Relaxed point defects in CaCuSb (P63/mmc)

Each is one defect in a periodic cell, named by the atoms that it adds and removes. Nearby atoms may have rearranged, and its site needn't be the most stable one. Unless it was free, the lattice is the bulk crystal's, which may come from another functional.

Ca in place of one Sb atom (Ca17Cu16Sb15, charge +2, atomic moments summing to 0.4 μB), relaxed in r2SCAN:
48
Lattice="-6.6485 -3.8385 -8.2399 -6.6485 -3.8385 8.2399 -11.0808 3.8385 0" pbc="T T T"
Ca -17.717 -0.005 -8.21
Sb -13.307 -2.537 -6.394
Cu -11.09 -1.262 -6.294
Cu -15.528 -1.28 -6.17
Sb -8.842 -2.552 -6.06
Ca -11.159 -3.861 -4.186
Ca -13.288 -0.013 -4.179
Ca -17.697 -0.187 -4.103
Ca -6.636 -0.752 -2.614
Cu -8.9 -2.569 -2.196
Sb -13.286 -5.172 -2.092
Sb -8.876 -5.111 -2.113
Cu -22.162 -2.625 -2.097
Cu -13.286 -2.629 -2.102
Sb -15.482 -1.349 -2.063
Sb -11.1 -1.303 -2.092
Cu -15.516 1.232 -2.147
Sb -13.291 2.535 -2.079
Cu -17.745 -2.656 -2.021
Cu -11.108 1.265 -2.028
Cu -6.665 1.417 -0.887
Ca -6.615 -3.812 -0.127
Ca -15.462 -3.891 -0.01
Ca -11.134 -3.869 -0.005
Ca -20.022 -3.616 0.02
Ca -13.3 -0.038 0.02
Ca -9.068 -0.016 0.04
Ca -4.232 -0.057 0.072
Sb -17.767 -2.507 1.901
Sb -8.795 -2.524 1.909
Cu -6.599 -1.252 1.86
Cu -8.882 -5.078 1.969
Cu -15.503 -1.302 2.036
Sb -15.508 1.249 2.019
Cu -11.085 -1.312 2.084
Sb -11.11 1.254 2.078
Sb -11.112 -6.384 2.159
Sb -13.293 -2.621 2.231
Cu -13.308 2.551 2.168
Cu -13.304 -5.129 2.443
Ca -15.906 -3.723 3.945
Ca -10.669 -3.736 3.967
Ca -17.696 -0.012 4.097
Ca -8.844 -0.037 4.09
Ca -13.298 -0.059 4.161
Sb -15.472 -1.372 6.192
Sb -11.137 -1.409 6.227
Cu -8.854 -2.581 6.263

Ca in place of one Sb atom (Ca17Cu16Sb15, charge -2, atomic moments summing to 0.3 μB), relaxed in r2SCAN:
48
Lattice="-6.6485 -3.8385 -8.2399 -6.6485 -3.8385 8.2399 -11.0808 3.8385 0" pbc="T T T"
Cu -11.129 -1.292 -6.426
Sb -8.854 -2.578 -6.243
Cu -15.557 -1.245 -6.092
Sb -13.333 -2.484 -5.917
Ca -9.25 -0.059 -4.317
Ca -11.096 -3.873 -4.176
Ca -13.308 0.057 -4.131
Ca -6.665 -3.757 -4.013
Ca -6.662 -0.519 -2.47
Cu -4.466 -2.465 -2.306
Cu -13.355 -2.641 -2.204
Cu -8.86 -2.49 -2.245
Sb -13.25 -5.214 -2.117
Sb -8.916 -5.138 -2.107
Cu -22.135 -2.747 -2.099
Cu -17.766 -2.674 -2.073
Sb -15.532 -1.319 -2.053
Sb -11.192 -1.334 -2.053
Cu -10.977 1.25 -2.075
Sb -13.144 2.513 -2.128
Ca -6.653 -3.624 -0.279
Cu -6.543 1.128 -0.279
Ca -15.455 -3.894 -0.059
Ca -4.093 -0.211 -0.052
Ca -11.141 -3.861 -0.028
Ca -20.018 -3.692 -0.007
Ca -9.132 -0.089 0.018
Ca -13.329 -0.031 -0.011
Ca -11.011 3.793 -0.011
Cu -6.619 -1.025 1.174
Cu -8.873 -5.062 1.889
Sb -17.751 -2.507 1.869
Cu -15.515 -1.264 1.923
Sb -11.115 -6.36 2.027
Sb -8.752 -2.494 1.983
Sb -4.509 -2.54 2.038
Cu -11.077 -1.324 2.107
Sb -11.1 1.275 2.119
Cu -13.318 2.523 2.147
Sb -13.31 -2.589 2.154
Cu -13.327 -5.104 2.48
Ca -10.723 -3.851 3.972
Ca -17.691 -0.03 4.066
Ca -13.325 -0.034 4.119
Ca -8.891 -0.057 4.151
Cu -8.843 -2.567 6.167
Sb -15.29 -1.546 6.231
Sb -11.203 -1.489 6.28

Ca in place of one Cu atom (Ca17Cu15Sb16, charge +1), relaxed in r2SCAN:
48
Lattice="-6.6485 -3.8385 -8.2399 -6.6485 -3.8385 8.2399 -11.0808 3.8385 0" pbc="T T T"
Sb -9.011 -2.646 -6.279
Sb -13.301 -2.584 -6.187
Cu -15.489 -1.331 -6.239
Cu -11.143 -1.264 -6.224
Ca -11.111 -3.861 -4.129
Ca -13.267 -0.017 -4.145
Ca -17.739 -0.362 -4.045
Cu -15.522 1.265 -2.261
Cu -8.879 -2.568 -2.209
Sb -6.664 -1.285 -2.229
Cu -13.296 -2.569 -2.06
Sb -15.501 -1.3 -2.062
Cu -11.094 -6.39 -2.02
Sb -13.302 -5.117 -2.041
Sb -8.884 -5.129 -2.024
Cu -17.73 -2.577 -1.977
Sb -11.103 -1.283 -2.035
Sb -2.224 -1.284 -2.043
Cu -11.099 1.298 -1.978
Ca -13.29 -7.663 0.008
Ca -19.925 -3.898 -0.026
Ca -15.494 -3.829 0.007
Ca -11.074 -3.825 -0.003
Ca -6.625 -3.808 -0.041
Ca -13.331 0.03 -0.021
Ca -8.819 0.002 -0.046
Ca -4.515 -0.045 -0.048
Sb -22.019 -2.62 2.002
Sb -17.717 -2.545 1.985
Sb -8.818 -2.539 1.982
Sb -13.268 -2.41 2.035
Cu -6.633 -1.274 2.04
Cu -19.877 -1.246 1.985
Cu -15.537 -1.245 2.022
Cu -11.007 -1.246 1.978
Sb -11.06 1.273 1.988
Cu -13.308 2.493 1.998
Sb -4.452 -2.558 2.062
Ca -13.314 -5.139 2.919
Ca -6.646 -3.829 4.12
Ca -13.301 0.047 4.104
Ca -8.853 -0.009 4.109
Ca -15.827 -3.667 4.197
Ca -10.768 -3.663 4.164
Cu -13.304 -2.56 5.953
Sb -15.518 -1.26 6.193
Sb -11.083 -1.279 6.19
Cu -8.853 -2.549 6.283

Cu in place of one Sb atom (Ca16Cu17Sb15, charge -1, atomic moments summing to 0.3 μB), relaxed in r2SCAN:
48
Lattice="-6.6485 -3.8385 -8.2399 -6.6485 -3.8385 8.2399 -11.0808 3.8385 0" pbc="T T T"
Ca -6.649 -3.838 -8.237
Sb -13.291 -2.552 -6.158
Sb -8.876 -2.566 -6.203
Cu -15.509 -1.278 -6.179
Cu -11.077 -1.277 -6.183
Ca -11.072 -3.834 -4.144
Ca -6.616 -3.749 -4.058
Ca -13.299 0.014 -4.127
Ca -8.776 -0.02 -4.061
Cu -11.086 -6.375 -2.069
Sb -13.291 -5.115 -2.061
Sb -8.84 -5.087 -2.06
Cu -17.73 -2.584 -2.065
Cu -13.281 -2.575 -2.056
Cu -8.786 -2.514 -2.075
Cu -4.602 -2.549 -2.073
Sb -11.043 -1.275 -2.06
Cu -6.629 -1.268 -2.062
Sb -2.26 -1.296 -2.058
Cu -11.102 1.29 -2.059
Sb -15.471 -1.305 -2.048
Ca -6.621 -3.752 -0.063
Ca -4.571 -0.077 -0.114
Ca -8.769 -0.019 -0.066
Ca -19.934 -3.848 0.007
Ca -15.504 -3.846 0.009
Ca -11.07 -3.834 0.02
Ca -13.299 0.004 0.016
Cu -6.651 -1.282 1.945
Sb -22.15 -2.557 2.039
Sb -13.29 -2.557 2.046
Sb -17.718 -2.555 2.06
Sb -8.873 -2.566 2.078
Sb -4.426 -2.556 2.073
Cu -19.937 -1.278 2.06
Cu -15.51 -1.279 2.06
Cu -11.075 -1.278 2.056
Sb -11.07 1.283 2.058
Cu -13.29 2.559 2.061
Cu -13.301 -5.123 2.165
Ca -6.649 -3.828 4.109
Ca -13.293 -0.005 4.102
Ca -8.864 -0.003 4.114
Ca -11.219 -3.923 4.233
Cu -13.374 -2.711 6.192
Cu -8.875 -2.565 6.177
Sb -11.116 -1.311 6.175
Sb -15.514 -1.23 6.168

Cu in place of one Ca atom (Ca15Cu17Sb16, charge -1), relaxed in r2SCAN:
48
Lattice="-6.6485 -3.8385 -8.2399 -6.6485 -3.8385 8.2399 -11.0808 3.8385 0" pbc="T T T"
Sb -8.791 -2.61 -6.343
Sb -13.285 -2.593 -6.174
Cu -15.518 -1.312 -6.187
Cu -11.042 -1.34 -6.239
Ca -11.019 -3.876 -4.164
Ca -17.747 -0.061 -4.186
Ca -13.312 0 -4.158
Sb -13.289 -5.116 -2.194
Cu -13.302 -2.556 -2.073
Sb -15.529 -1.299 -2.1
Sb -11.079 -1.304 -2.108
Sb -6.658 -1.315 -2.12
Cu -15.51 1.256 -2.095
Sb -13.298 2.524 -2.084
Cu -17.745 -2.594 -2.018
Cu -8.867 -2.592 -2.045
Sb -19.98 -1.317 -2.047
Cu -11.079 1.26 -2.037
Cu -22.232 -2.615 -1.778
Ca -19.955 -3.904 -0.022
Ca -15.487 -3.821 -0.021
Ca -11.102 -3.826 -0.01
Ca -4.449 -0.067 -0.031
Ca -17.724 -0.02 -0.026
Ca -13.276 -0.007 -0.024
Ca -8.875 -0.008 -0.014
Cu -13.354 -6.292 0.088
Sb -22.226 -2.599 1.924
Sb -17.739 -2.603 2.013
Sb -8.851 -2.606 2.027
Sb -13.289 -2.548 2.047
Cu -19.982 -1.34 2.039
Sb -15.511 1.245 2.037
Sb -11.075 1.242 2.036
Cu -13.288 2.514 2.028
Cu -15.536 -1.309 2.105
Cu -11.059 -1.305 2.142
Cu -6.648 -1.317 2.089
Cu -13.298 -5.075 2.223
Ca -11.029 -3.869 4.118
Ca -15.531 -3.84 4.102
Ca -13.3 -0.007 4.137
Ca -8.912 -0.035 4.099
Ca -17.736 -0.059 4.166
Sb -15.514 -1.316 6.15
Cu -13.291 -2.579 6.173
Sb -11.05 -1.33 6.208
Cu -8.791 -2.604 6.44

One interstitial Cu atom (Ca32Cu33Sb32, charge +1), relaxed in r2SCAN:
97
Lattice="2.2162 11.5155 -8.2399 2.2162 11.5155 8.2399 11.0808 -3.8385 -8.2399" pbc="T T T"
Sb 11.079 8.962 -14.406
Cu 13.3 10.244 -14.403
Ca 11.077 3.842 -12.358
Ca 8.866 7.674 -12.356
Cu 11.1 1.253 -10.301
Cu 8.868 5.122 -10.296
Sb 11.088 6.402 -10.298
Cu 11.114 8.946 -10.297
Cu 6.633 8.989 -10.301
Sb 8.9 10.223 -10.298
Sb 13.322 10.237 -10.3
Cu 13.299 12.801 -10.294
Ca 8.889 0 -8.253
Ca 6.663 3.85 -8.251
Ca 4.442 7.699 -8.256
Ca 11.078 3.842 -8.242
Ca 8.864 7.675 -8.241
Ca 6.811 11.432 -8.206
Ca 11.088 11.523 -8.24
Ca 13.288 15.356 -8.244
Ca 15.359 19.106 -8.21
Sb 4.439 12.803 -6.4
Sb 6.666 1.291 -6.202
Sb 11.08 1.291 -6.158
Cu 8.872 2.571 -6.18
Sb 4.45 5.13 -6.199
Sb 8.864 5.121 -6.18
Cu 6.658 6.404 -6.178
Cu 11.076 6.395 -6.229
Sb 2.219 8.953 -6.169
Sb 6.654 8.956 -6.159
Sb 11.079 8.962 -6.193
Cu 4.437 10.242 -6.187
Cu 13.301 10.242 -6.182
Sb 8.883 12.806 -6.159
Sb 13.296 12.805 -6.199
Cu 6.663 14.083 -6.189
Cu 11.088 14.085 -6.177
Sb 6.666 16.645 -6.158
Sb 11.081 16.636 -6.179
Cu 8.876 17.917 -6.174
Cu 8.876 10.242 -6.129
Cu 13.293 17.911 -6.13
Ca 4.597 -0.081 -4.153
Ca 2.223 4.022 -4.153
Ca 8.87 0.008 -4.116
Ca 6.644 3.836 -4.112
Ca 11.07 3.84 -4.115
Ca 13.138 7.59 -4.15
Ca 4.44 7.683 -4.12
Ca 8.86 7.672 -4.115
Ca 2.225 11.521 -4.139
Ca 6.66 11.523 -4.137
Ca 11.102 11.515 -4.104
Ca 4.445 15.364 -4.135
Ca 8.879 15.363 -4.106
Ca 6.658 19.212 -4.103
Cu 6.619 1.287 -2.052
Sb 4.361 2.519 -2.061
Sb 8.852 2.552 -2.059
Cu 4.422 5.091 -2.071
Cu 8.837 5.106 -2.058
Sb 2.222 6.436 -2.062
Sb 6.634 6.393 -2.062
Sb 11.048 6.382 -2.059
Cu 2.222 8.991 -2.061
Cu 6.653 8.959 -2.06
Cu 11.106 8.96 -2.056
Sb 8.877 10.234 -2.059
Sb 13.37 10.197 -2.057
Sb 4.445 10.259 -2.062
Cu 4.444 12.804 -2.055
Cu 8.87 12.795 -2.054
Sb 6.65 14.077 -2.057
Sb 11.096 14.07 -2.059
Cu 6.647 16.642 -2.054
Sb 4.434 17.929 -2.059
Sb 8.866 17.931 -2.059
Cu 2.221 1.286 -0.868
Ca 6.642 3.839 -0.007
Ca 2.224 4.025 0.033
Ca 4.441 7.682 -0.001
Ca 8.858 7.67 -0.004
Ca 2.226 11.52 0.021
Ca 6.659 11.521 0.02
Ca 4.443 15.363 0.02
Sb 2.219 8.953 2.049
Sb 6.655 8.954 2.042
Cu 8.876 10.242 2.011
Cu 4.442 17.92 2.011
Cu 2.227 6.405 2.111
Cu 4.438 10.237 2.073
Cu 6.662 14.084 2.069
Sb 4.439 12.8 2.28
Cu 4.431 12.794 4.988
Cu 2.228 8.982 6.177
Sb 4.433 10.324 6.177

One Cu vacancy (Ca32Cu31Sb32, charge -1), relaxed in r2SCAN:
95
Lattice="2.2162 11.5155 -8.2399 2.2162 11.5155 8.2399 11.0808 -3.8385 -8.2399" pbc="T T T"
Ca 13.297 7.724 -16.439
Sb 11.109 8.972 -14.416
Ca 11.08 3.841 -12.36
Ca 13.301 7.724 -12.398
Cu 11.081 1.277 -10.292
Cu 8.866 5.116 -10.304
Sb 11.084 6.396 -10.301
Cu 6.648 8.959 -10.303
Cu 11.08 8.956 -10.324
Sb 8.866 10.239 -10.3
Sb 13.297 10.236 -10.28
Cu 13.297 12.794 -10.313
Ca 8.906 -0.023 -8.2
Ca 6.652 3.837 -8.239
Ca 11.082 3.825 -8.217
Ca 4.432 7.681 -8.238
Ca 8.865 7.677 -8.248
Ca 6.637 11.524 -8.217
Ca 11.079 11.518 -8.247
Ca 8.862 15.345 -8.238
Ca 13.296 15.359 -8.238
Sb 6.657 1.272 -6.18
Sb 11.079 1.262 -6.181
Cu 8.88 2.564 -6.182
Sb 4.435 5.12 -6.18
Sb 8.852 5.126 -6.181
Cu 6.649 6.398 -6.183
Cu 11.075 6.399 -6.185
Sb 6.648 8.943 -6.181
Sb 2.214 8.968 -6.179
Sb 11.081 8.958 -6.182
Cu 4.444 10.247 -6.181
Cu 8.862 10.233 -6.185
Cu 13.299 10.238 -6.181
Sb 4.416 12.803 -6.181
Sb 8.882 12.792 -6.181
Sb 13.308 12.796 -6.18
Cu 6.655 14.053 -6.185
Cu 11.093 14.062 -6.18
Sb 11.073 16.618 -6.179
Cu 13.279 17.924 -6.166
Ca 8.906 -0.021 -4.159
Ca 4.389 15.329 -4.163
Ca 4.435 -0.002 -4.121
Ca 2.224 3.843 -4.115
Ca 6.652 3.837 -4.123
Ca 11.083 3.825 -4.146
Ca 4.434 7.681 -4.123
Ca 8.865 7.678 -4.116
Ca 6.638 11.525 -4.145
Ca 11.078 11.517 -4.115
Ca 8.86 15.344 -4.124
Ca 11.094 19.201 -4.147
Cu 6.648 1.279 -2.089
Sb 4.431 2.56 -2.062
Sb 8.865 2.557 -2.065
Cu 8.866 5.116 -2.063
Sb 2.217 6.395 -2.062
Sb 6.65 6.398 -2.053
Sb 11.084 6.396 -2.061
Cu 2.215 8.956 -2.09
Cu 6.648 8.959 -2.061
Sb 4.431 10.238 -2.065
Sb 8.866 10.238 -2.06
Sb 13.297 10.236 -2.079
Cu 4.431 12.797 -2.071
Sb 6.646 14.076 -2.058
Sb 11.081 14.071 -2.055
Cu 6.647 16.633 -2.081
Sb 4.433 17.91 -2.058
Sb 8.866 17.913 -2.07
Sb 6.646 21.753 -2.056
Cu 2.215 1.28 -2.049
Cu 4.431 5.117 -2.043
Cu 11.08 8.955 -2.04
Cu 8.864 12.794 -2.032
Cu 4.431 20.472 -2.033
Ca 2.171 3.813 0.041
Ca 4.422 7.679 0.002
Ca 8.882 7.686 0.03
Ca 2.217 11.514 -0.007
Ca 6.652 11.513 0.001
Ca 4.44 15.359 -0.005
Sb 4.42 5.112 2.059
Cu 2.199 6.417 2.056
Cu 6.642 6.394 2.059
Sb 2.221 8.975 2.059
Sb 6.631 8.958 2.06
Cu 8.867 10.214 2.064
Cu 4.427 10.254 2.058
Sb 4.439 12.805 2.06
Cu 6.661 14.073 2.059
Cu 4.437 17.925 2.061
Ca 4.421 7.679 4.116
Ca 2.216 11.512 4.125
